Relaxed surfaces of Yb2Au3Sn2 (R-3m)

Miller indices refer to the conventional cell with roughly a = 4.8 Å, c = 46.9 Å. A slab's termination, or an adsorbate's site, needn't be the most stable one. Unless it was free, the lattice is the bulk crystal's, which may come from another functional.

A (21-31) slab (42 Au, 28 Sn and 28 Yb atoms), relaxed in r2SCAN+rVV10 with the first 36 atoms held:
98
Lattice="12.5948 0 0 2.6989 15.5973 0 0 0 26.0208" pbc="T T F"
Sn 6.297 5.922 11.061
Au 6.297 1.735 11.2
Sn 8.996 13.841 11.316
Au 8.996 10.989 11.411
Yb 8.996 7.928 11.513
Au 8.996 4.868 11.615
Sn 8.996 2.016 11.71
Au 11.695 14.121 11.827
Sn 11.695 9.935 11.966
Au 11.695 6.856 12.069
Yb 11.695 3.773 12.171
Yb 11.695 0.156 12.292
Yb 14.394 12.135 12.413
Au 1.799 9.052 12.515
Sn 1.799 5.974 12.618
Au 1.799 1.787 12.757
Sn 4.498 13.893 12.874
Au 4.498 11.041 12.969
Yb 4.498 7.98 13.071
Au 4.498 4.92 13.173
Sn 4.498 2.068 13.268
Au 7.197 14.173 13.384
Sn 7.197 9.987 13.524
Au 7.197 6.908 13.626
Yb 7.197 3.825 13.729
Yb 7.197 0.208 13.849
Yb 9.896 12.187 13.97
Au 9.896 9.104 14.073
Sn 9.896 6.025 14.175
Au 9.896 1.839 14.315
Sn 12.595 13.945 14.431
Au 12.595 11.093 14.526
Yb 12.595 8.032 14.628
Au 12.595 4.972 14.73
Sn 12.595 2.12 14.825
Au 2.699 14.225 14.941
Au 2.54 8.774 7.711
Sn 2.855 5.898 7.915
Au 6.123 11.247 7.908
Sn 5.385 13.956 7.884
Yb 0.048 0.046 8.004
Yb 5.333 8.133 8.243
Yb 3.103 11.73 8.159
Au 2.938 1.507 8.494
Sn 5.603 2.079 8.473
Au 5.471 4.92 8.538
Sn 8.183 9.61 8.75
Au 7.956 6.753 8.887
Au 7.903 13.983 8.882
Yb 8.307 3.715 9.012
Yb 10.63 11.96 9.245
Yb 8.052 0.075 9.303
Sn 10.781 6.002 9.446
Au 10.851 8.93 9.38
Au 10.7 1.597 9.634
Au 13.402 4.836 9.581
Sn 13.389 13.671 9.592
Au 13.318 10.786 9.707
Yb 13.51 7.783 9.865
Sn 0.814 2.139 10.125
Au 3.64 13.883 10.257
Yb 3.567 3.751 10.535
Au 3.669 6.799 10.493
Sn 3.598 9.786 10.533
Yb 6.235 12.039 10.707
Yb 3.583 0.08 10.825
Au 6.335 9.004 10.942
Sn 2.668 10.046 15.067
Au 2.673 6.973 15.215
Yb 2.68 0.264 15.297
Yb 2.789 3.918 15.412
Sn 5.397 6.154 15.617
Yb 5.504 12.199 15.6
Au 5.282 9.133 15.674
Au 5.372 1.978 15.877
Sn 8.194 13.979 16.128
Yb 8.097 8.243 16.243
Au 10.83 14.67 16.343
Sn 8.138 2.074 16.54
Au 8.2 5.228 16.486
Au 8.235 11.229 16.619
Sn 10.829 9.967 16.699
Yb 10.95 0.3 16.849
Yb 10.821 3.975 16.8
Au 10.752 7.042 16.761
Yb 13.354 12.15 17.106
Au 1.153 2.059 17.235
Au 13.634 9.113 17.265
Sn 13.412 6.234 17.364
Au 3.586 10.98 17.573
Au 5.985 14.472 17.644
Sn 3.372 13.794 17.676
Yb 3.657 7.757 17.938
Yb 5.892 4.087 17.969
Sn 3.694 1.799 18.179
Au 2.871 4.539 18.227
Sn 6.174 9.994 18.235
Au 6.482 7.08 18.305
